Relaxed structures from a DFT study of interstitial Cu at the As core of the Lomer edge dislocation in GaAs (F-43m)

They can include metastable forms and reference structures, such as a clean host or a free molecule. Learned potentials proposed many of the starting structures, and made any amorphous part.

The defect in the dipole's cell (As280CuGa280, net moment 1 μB), relaxed in r2SCAN:
561
Lattice="19.9079 -20.1493 -2.0116 19.9108 20.1493 1.9971 0 0 16.0337" pbc="T T T"
Ga 20.012 -17.953 0.023
As 18.121 -16.479 0
As 22.091 -16.535 0
Ga 24.436 -12.278 -0.009
Ga 20.447 -12.239 -0.007
Ga 16.546 -12.142 -0.009
Ga 12.632 -11.983 -0.009
As 26.51 -10.885 -0.01
As 18.532 -10.754 -0.009
As 22.457 -10.807 -0.01
As 10.616 -10.678 -0.007
As 14.637 -10.68 -0.008
Ga 8.631 -6.677 -0.004
Ga 12.594 -6.676 -0.007
Ga 16.492 -6.566 -0.008
Ga 20.357 -6.477 -0.01
Ga 24.361 -6.474 -0.01
Ga 28.443 -6.393 -0.01
Ga 32.52 -6.399 0.002
As 10.612 -5.363 -0.005
As 6.726 -5.224 -0.004
As 14.499 -5.226 -0.006
As 18.347 -5.038 -0.009
As 22.304 -5.029 -0.01
As 26.332 -4.983 -0.013
As 34.638 -5.011 0.024
As 30.467 -4.867 -0.028
Ga 9.409 -1.24 -0.004
Ga 11.84 -1.242 -0.004
Ga 32.985 -0.855 -0.013
Ga 5.589 -0.819 0
Ga 15.675 -0.821 -0.007
Ga 1.616 -0.737 0.003
Ga 19.684 -0.741 -0.007
Ga 23.715 -0.699 -0.009
Ga 27.797 -0.626 -0.007
Ga 37.537 -0.545 0.01
As 36.995 -2.069 1.947
As 19.565 -19.392 1.991
Ga 18.31 -15.074 2.004
Ga 22.278 -15.122 2.005
As 20.344 -13.658 2
As 24.36 -13.726 1.998
As 16.478 -13.518 1.995
Ga 18.526 -9.36 1.996
Ga 22.45 -9.365 1.995
Ga 26.491 -9.399 1.994
Ga 30.509 -9.412 2.002
Ga 10.614 -9.335 1.997
Ga 14.623 -9.334 1.996
As 8.606 -8.019 2
As 12.621 -8.018 1.997
As 16.573 -7.934 1.997
As 20.465 -7.9 1.995
As 24.456 -7.931 1.995
As 28.494 -7.888 1.995
Ga 10.615 -4.03 1.999
Ga 6.846 -3.864 2.001
Ga 14.386 -3.865 1.999
Ga 18.154 -3.625 1.995
Ga 22.118 -3.597 1.994
Ga 26.197 -3.528 1.991
Ga 34.796 -3.506 1.99
Ga 30.45 -3.418 2.015
As 8.792 -2.511 1.999
As 12.44 -2.515 2.001
As 5.126 -2.211 2
As 16.106 -2.213 1.997
As 20.041 -2.147 1.996
As 24.044 -2.119 1.995
As 28.195 -2.034 1.996
Ga 8.201 1.914 2.004
Ga 13.052 1.911 1.999
Ga 4.084 2.108 2.008
Ga 17.179 2.1 1.998
Ga 21.19 2.147 1.997
Ga 25.128 2.206 1.996
Ga 35.991 2.235 2.02
Ga 32.286 2.649 1.986
Ga 28.805 2.666 1.981
As 10.625 3.111 2.002
As 6.262 3.475 2.003
As 14.994 3.469 2
As 19.097 3.586 1.999
As 23.068 3.638 1.998
As 26.781 3.922 1.99
As 34.301 3.919 1.984
As 30.55 4.252 1.983
Ga 8.601 7.719 2.002
Ga 12.632 7.72 2.002
Ga 16.709 7.868 2.001
Ga 20.702 7.902 1.999
Ga 24.598 8.005 1.994
Ga 28.514 8.163 1.991
As 10.614 9.243 2.003
As 14.628 9.267 2.003
As 18.687 9.34 2.002
As 22.611 9.396 1.996
As 26.507 9.465 1.993
Ga 24.642 13.585 1.995
Ga 16.744 13.678 2.003
Ga 20.771 13.675 2.001
As 18.81 15.12 2.019
As 22.784 15.115 1.996
As 32.71 -2.11 2.055
Ga 19.955 -17.996 3.997
As 22.05 -16.559 3.997
As 18.074 -16.509 3.994
Ga 24.436 -12.276 4
Ga 20.443 -12.241 4.003
Ga 16.542 -12.14 3.998
Ga 12.629 -11.984 3.999
As 26.511 -10.884 3.999
As 18.529 -10.753 4
As 22.455 -10.807 4
As 10.615 -10.678 4.001
As 14.634 -10.68 4
Ga 8.632 -6.678 4.004
Ga 12.595 -6.676 4.001
Ga 16.494 -6.565 4.001
Ga 20.361 -6.475 3.998
Ga 24.369 -6.47 3.997
Ga 28.447 -6.404 4.006
Ga 32.572 -6.381 4.003
As 10.613 -5.363 4.003
As 6.728 -5.225 4.005
As 14.5 -5.226 4.003
As 18.349 -5.037 3.999
As 22.311 -5.028 3.998
As 26.346 -4.981 3.997
As 34.69 -4.968 4.002
As 30.491 -4.894 4.014
Ga 9.4 -1.239 4.004
Ga 11.834 -1.239 4.004
Ga 5.559 -0.821 4.006
Ga 15.676 -0.821 4.002
Ga 1.547 -0.734 4.006
Ga 19.687 -0.742 4.001
Ga 23.721 -0.7 3.999
Ga 37.327 -0.696 3.984
Ga 27.81 -0.626 3.999
Ga 33.2 -0.635 3.998
As 7.755 0.532 4.005
As 13.481 0.53 4.003
As 3.686 0.7 4.006
As 17.552 0.696 4.001
As 21.582 0.745 4
As 25.617 0.815 4
As 35.427 0.812 3.984
As 29.28 1.336 3.995
As 31.767 1.341 4.001
Ga 10.621 4.636 4.007
Ga 6.412 4.915 4.008
Ga 14.832 4.912 4.004
Ga 18.884 5.01 4.003
Ga 22.85 5.054 4.001
Ga 26.684 5.298 3.994
Ga 34.376 5.3 3.985
Ga 30.534 5.561 3.986
As 8.588 6.217 4.007
As 12.654 6.216 4.006
As 16.795 6.415 4.005
As 20.813 6.479 4.003
As 24.669 6.626 3.998
As 28.524 6.824 3.992
As 32.538 6.83 3.991
Ga 14.633 10.757 4.008
Ga 18.683 10.787 4.006
Ga 22.611 10.789 4.001
Ga 26.516 10.812 3.997
As 16.67 12.224 4.011
As 24.564 12.215 3.998
As 12.609 12.261 4.018
As 20.669 12.251 4.005
Ga 22.984 16.526 4.001
Ga 18.999 16.578 4.007
As 21.1 18.011 3.998
As 19.561 -19.393 6.002
Ga 18.289 -15.094 5.999
Ga 22.265 -15.131 5.994
As 20.329 -13.671 5.999
As 24.35 -13.735 5.997
As 16.475 -13.517 6.001
Ga 18.526 -9.359 6.002
Ga 22.454 -9.36 6
Ga 26.493 -9.401 6.004
Ga 10.614 -9.336 6.006
Ga 14.622 -9.333 6.003
As 8.606 -8.02 6.008
As 12.62 -8.018 6.005
As 16.573 -7.933 6.004
As 20.466 -7.898 6.002
As 24.462 -7.928 6.001
As 28.5 -7.891 6.007
Ga 10.615 -4.03 6.008
Ga 6.846 -3.864 6.009
Ga 14.385 -3.864 6.007
Ga 18.156 -3.625 6.004
Ga 22.124 -3.597 6.002
Ga 26.212 -3.525 6
Ga 34.832 -3.517 6.01
Ga 30.509 -3.374 5.998
As 8.791 -2.512 6.007
As 12.439 -2.514 6.008
As 5.124 -2.212 6.01
As 16.108 -2.213 6.005
As 20.044 -2.148 6.004
As 24.052 -2.119 6.003
As 36.995 -2.111 5.995
As 28.214 -2.028 6.002
As 32.821 -2.032 6.006
Ga 8.187 1.911 6.01
Ga 13.05 1.911 6.007
Ga 4.059 2.103 6.011
Ga 17.178 2.099 6.006
Ga 21.188 2.146 6.005
Ga 25.125 2.204 6.004
Ga 35.922 2.204 5.99
Ga 28.791 2.675 6
Ga 32.261 2.68 6.003
As 10.619 3.108 6.009
As 6.245 3.47 6.009
As 14.992 3.469 6.008
As 19.095 3.586 6.007
As 23.065 3.638 6.006
As 26.769 3.928 6.001
As 34.283 3.932 5.994
As 30.524 4.272 5.999
Ga 8.6 7.717 6.013
Ga 12.634 7.719 6.012
Ga 16.709 7.869 6.01
Ga 20.701 7.903 6.007
Ga 24.598 8.004 6.002
Ga 28.514 8.162 5.997
As 10.614 9.238 6.016
As 14.629 9.268 6.013
As 18.687 9.342 6.011
As 22.611 9.395 6.005
As 26.506 9.465 6
Ga 24.645 13.584 6.003
Ga 16.761 13.689 6.014
Ga 20.771 13.682 6.005
As 18.82 15.134 6.006
As 22.789 15.113 6.005
Ga 19.977 -17.97 7.989
As 18.076 -16.507 8.003
As 22.065 -16.546 7.999
Ga 24.431 -12.284 7.999
Ga 20.447 -12.237 7.995
Ga 16.543 -12.139 8.005
Ga 12.629 -11.982 8.008
As 26.506 -10.895 7.999
As 18.53 -10.753 8.005
As 22.457 -10.806 7.999
As 10.614 -10.677 8.011
As 14.634 -10.679 8.007
Ga 8.633 -6.678 8.013
Ga 12.596 -6.676 8.01
Ga 16.494 -6.565 8.009
Ga 20.363 -6.476 8.006
Ga 24.371 -6.471 8.005
Ga 28.457 -6.388 8.002
Ga 32.581 -6.374 8.012
As 10.614 -5.363 8.012
As 6.728 -5.225 8.013
As 14.501 -5.225 8.01
As 18.35 -5.037 8.008
As 22.313 -5.028 8.007
As 26.349 -4.979 8.005
As 34.695 -4.965 8.022
As 30.515 -4.864 8.001
Ga 9.399 -1.238 8.011
Ga 11.833 -1.238 8.012
Ga 5.557 -0.82 8.014
Ga 15.676 -0.821 8.01
Ga 1.544 -0.735 8.014
Ga 19.687 -0.742 8.009
Ga 23.722 -0.7 8.007
Ga 37.328 -0.69 7.999
Ga 27.812 -0.625 8.006
Ga 33.231 -0.625 8.005
As 7.753 0.531 8.014
As 13.48 0.53 8.011
As 3.682 0.699 8.015
As 17.552 0.696 8.009
As 21.581 0.745 8.008
As 25.617 0.815 8.008
As 35.429 0.819 8
As 29.28 1.338 8.006
As 31.768 1.339 8.003
Ga 10.62 4.634 8.013
Ga 6.406 4.912 8.013
Ga 14.832 4.911 8.012
Ga 18.883 5.01 8.011
Ga 22.847 5.056 8.009
Ga 26.679 5.301 8.007
Ga 34.374 5.305 7.998
Ga 30.525 5.572 8.004
As 8.584 6.212 8.014
As 12.654 6.214 8.014
As 16.795 6.415 8.013
As 20.81 6.481 8.012
As 24.665 6.628 8.008
As 28.516 6.832 8.005
As 32.534 6.832 8.002
Ga 10.616 10.747 8.016
Ga 14.643 10.759 8.017
Ga 18.687 10.789 8.015
Ga 22.611 10.791 8.009
Ga 26.517 10.809 8.007
As 16.677 12.228 8.019
As 24.567 12.213 8.007
As 12.631 12.276 8.02
As 20.671 12.256 8.011
Ga 22.984 16.528 8.009
Ga 19.013 16.56 8.015
As 21.097 18.007 8.008
As 19.61 -19.353 9.994
Ga 18.323 -15.061 9.984
Ga 22.28 -15.121 10.001
As 24.362 -13.728 10.006
As 20.353 -13.65 9.998
As 16.481 -13.516 10.008
Ga 18.527 -9.361 10.01
Ga 22.45 -9.366 10.006
Ga 26.486 -9.411 9.998
Ga 30.521 -9.405 10.009
Ga 10.615 -9.336 10.016
Ga 14.624 -9.335 10.013
As 8.606 -8.02 10.017
As 12.621 -8.018 10.014
As 16.574 -7.935 10.012
As 20.465 -7.9 10.01
As 24.457 -7.934 10.006
As 28.489 -7.905 9.99
Ga 10.615 -4.03 10.016
Ga 6.847 -3.864 10.016
Ga 14.385 -3.865 10.014
Ga 18.155 -3.625 10.012
Ga 22.121 -3.598 10.011
Ga 26.206 -3.527 10.011
Ga 34.833 -3.497 10.025
Ga 30.495 -3.385 10.009
As 8.792 -2.512 10.016
As 12.439 -2.514 10.016
As 5.125 -2.212 10.019
As 16.107 -2.213 10.014
As 20.042 -2.148 10.013
As 24.048 -2.119 10.011
As 37.004 -2.091 10.017
As 28.207 -2.029 10.01
As 32.812 -2.033 10.004
Ga 8.19 1.912 10.017
Ga 13.05 1.911 10.015
Ga 4.064 2.104 10.017
Ga 17.177 2.1 10.014
Ga 21.186 2.147 10.012
Ga 25.121 2.207 10.01
Ga 35.92 2.202 10.01
Ga 28.792 2.673 10.014
Ga 32.263 2.682 10
As 10.62 3.108 10.017
As 6.249 3.47 10.017
As 14.992 3.469 10.016
As 19.094 3.586 10.015
As 23.063 3.639 10.013
As 26.77 3.927 10.011
As 34.285 3.935 10.004
As 30.524 4.271 10.01
Ga 8.603 7.717 10.015
Ga 12.637 7.719 10.018
Ga 16.711 7.869 10.018
Ga 20.7 7.905 10.017
Ga 24.597 8.005 10.013
Ga 28.514 8.161 10.014
As 10.619 9.241 10.018
As 14.633 9.269 10.02
As 18.686 9.346 10.021
As 22.61 9.397 10.014
As 26.507 9.464 10.013
Ga 24.646 13.584 10.011
Ga 16.765 13.689 10.025
Ga 20.774 13.68 10.017
As 18.825 15.131 10.022
As 22.789 15.114 10.013
Ga 20.013 -17.949 11.994
As 18.144 -16.452 11.989
As 22.095 -16.535 12.009
Ga 24.436 -12.279 12.012
Ga 20.447 -12.239 12.012
Ga 16.547 -12.142 12.014
Ga 12.633 -11.983 12.019
As 26.511 -10.885 12.011
As 18.532 -10.753 12.015
As 22.457 -10.807 12.012
As 10.616 -10.678 12.02
As 14.638 -10.681 12.017
Ga 8.632 -6.678 12.021
Ga 12.595 -6.676 12.018
Ga 16.493 -6.567 12.016
Ga 20.358 -6.478 12.014
Ga 24.362 -6.475 12.01
Ga 28.428 -6.424 11.987
Ga 32.559 -6.379 12.018
As 10.613 -5.363 12.02
As 6.728 -5.225 12.021
As 14.5 -5.226 12.018
As 18.347 -5.038 12.016
As 22.305 -5.029 12.015
As 26.334 -4.986 12.012
As 30.459 -4.925 11.976
As 34.676 -4.944 12.042
Ga 9.402 -1.239 12.019
Ga 11.835 -1.239 12.02
Ga 5.567 -0.819 12.022
Ga 15.674 -0.821 12.018
Ga 1.561 -0.732 12.021
Ga 19.683 -0.741 12.016
Ga 23.712 -0.698 12.013
Ga 27.789 -0.621 12.008
Ga 33.176 -0.648 12.019
Ga 37.387 -0.612 11.98
As 7.76 0.533 12.023
As 13.48 0.531 12.019
As 3.696 0.703 12.024
As 17.549 0.697 12.017
As 21.576 0.747 12.016
As 25.607 0.819 12.013
As 35.432 0.824 12.029
As 29.28 1.331 12.017
As 31.77 1.345 12.005
Ga 10.623 4.636 12.02
Ga 6.414 4.915 12.019
Ga 14.833 4.911 12.021
Ga 18.884 5.01 12.02
Ga 22.85 5.054 12.018
Ga 26.684 5.298 12.018
Ga 34.376 5.308 12.01
Ga 30.536 5.561 12.023
As 8.59 6.216 12.02
As 12.655 6.215 12.022
As 16.796 6.415 12.022
As 20.813 6.479 12.02
As 24.669 6.626 12.017
As 28.525 6.823 12.019
As 32.537 6.835 12.01
Ga 14.641 10.76 12.024
Ga 18.682 10.794 12.027
Ga 22.611 10.791 12.019
Ga 26.516 10.812 12.016
As 16.671 12.237 12.035
As 24.565 12.215 12.016
As 12.629 12.274 12.025
As 20.67 12.256 12.022
Ga 22.987 16.527 12.017
Ga 19.015 16.57 12.024
As 21.101 18.009 12.019
Ga 30.33 -3.418 13.947
As 19.714 -19.316 14.032
Ga 18.316 -15.072 14.019
Ga 22.281 -15.121 14.021
As 20.349 -13.656 14.02
As 24.363 -13.727 14.019
As 16.482 -13.518 14.02
Ga 18.527 -9.361 14.02
Ga 22.451 -9.365 14.018
Ga 26.491 -9.4 14.017
Ga 30.51 -9.406 14.017
Ga 10.614 -9.334 14.024
Ga 14.624 -9.335 14.021
As 8.606 -8.019 14.025
As 12.622 -8.018 14.023
As 16.574 -7.935 14.021
As 20.465 -7.9 14.019
As 24.456 -7.931 14.017
As 28.493 -7.887 14.015
Ga 10.615 -4.031 14.024
Ga 6.851 -3.865 14.025
Ga 14.384 -3.866 14.022
Ga 18.147 -3.626 14.021
Ga 22.1 -3.599 14.019
Ga 26.152 -3.53 14.016
As 8.794 -2.51 14.025
As 12.44 -2.515 14.024
As 5.135 -2.208 14.029
As 16.102 -2.213 14.022
As 20.03 -2.146 14.021
As 24.017 -2.118 14.018
As 32.549 -2.12 13.952
As 28.122 -2.029 14.014
As 37.176 -1.973 14.013
Ga 8.203 1.914 14.025
Ga 13.053 1.911 14.024
Ga 4.089 2.109 14.024
Ga 17.179 2.1 14.022
Ga 21.191 2.147 14.022
Ga 25.13 2.207 14.022
Ga 36.029 2.273 13.981
Ga 32.297 2.649 14.021
Ga 28.809 2.668 14.026
As 10.626 3.111 14.025
As 6.265 3.475 14.025
As 14.994 3.469 14.025
As 19.097 3.586 14.023
As 23.069 3.638 14.022
As 26.784 3.922 14.021
As 34.309 3.927 14.007
As 30.557 4.25 14.025
Ga 8.601 7.719 14.024
Ga 12.634 7.72 14.026
Ga 16.709 7.869 14.026
Ga 20.701 7.902 14.024
Ga 24.598 8.005 14.021
Ga 28.514 8.163 14.02
As 10.615 9.241 14.025
As 14.629 9.269 14.027
As 18.687 9.341 14.027
As 22.611 9.396 14.022
As 26.507 9.465 14.02
Ga 24.645 13.584 14.02
Ga 16.752 13.701 14.046
Ga 20.771 13.681 14.026
As 18.819 15.137 14.031
As 22.789 15.114 14.022
Ga 34.614 -3.542 14.087
Cu 35.143 -1.296 15.061
As 7.775 0.536 16.031
As 13.482 0.531 16.028
As 3.729 0.709 16.033
As 17.55 0.697 16.027
As 21.578 0.746 16.026
As 25.612 0.816 16.027
As 35.59 0.947 15.982
As 29.305 1.314 16.02
As 31.808 1.289 16.021
Ga 10.623 4.636 16.03
Ga 6.416 4.916 16.031
Ga 14.833 4.911 16.029
Ga 18.885 5.009 16.028
Ga 22.851 5.054 16.026
Ga 26.684 5.299 16.023
Ga 34.383 5.298 16.013
Ga 30.537 5.564 16.02
As 8.59 6.217 16.03
As 12.655 6.216 16.031
As 16.796 6.414 16.03
As 20.813 6.478 16.028
As 24.669 6.626 16.024
As 28.525 6.825 16.022
As 32.544 6.829 16.019
Ga 14.631 10.757 16.033
Ga 18.685 10.786 16.032
Ga 22.61 10.791 16.026
Ga 26.516 10.813 16.024
As 16.669 12.222 16.034
As 24.564 12.215 16.024
As 12.614 12.27 16.032
As 20.668 12.254 16.028
Ga 22.998 16.528 16.024
As 21.116 18.015 16.03
Ga 19.057 16.53 16.055
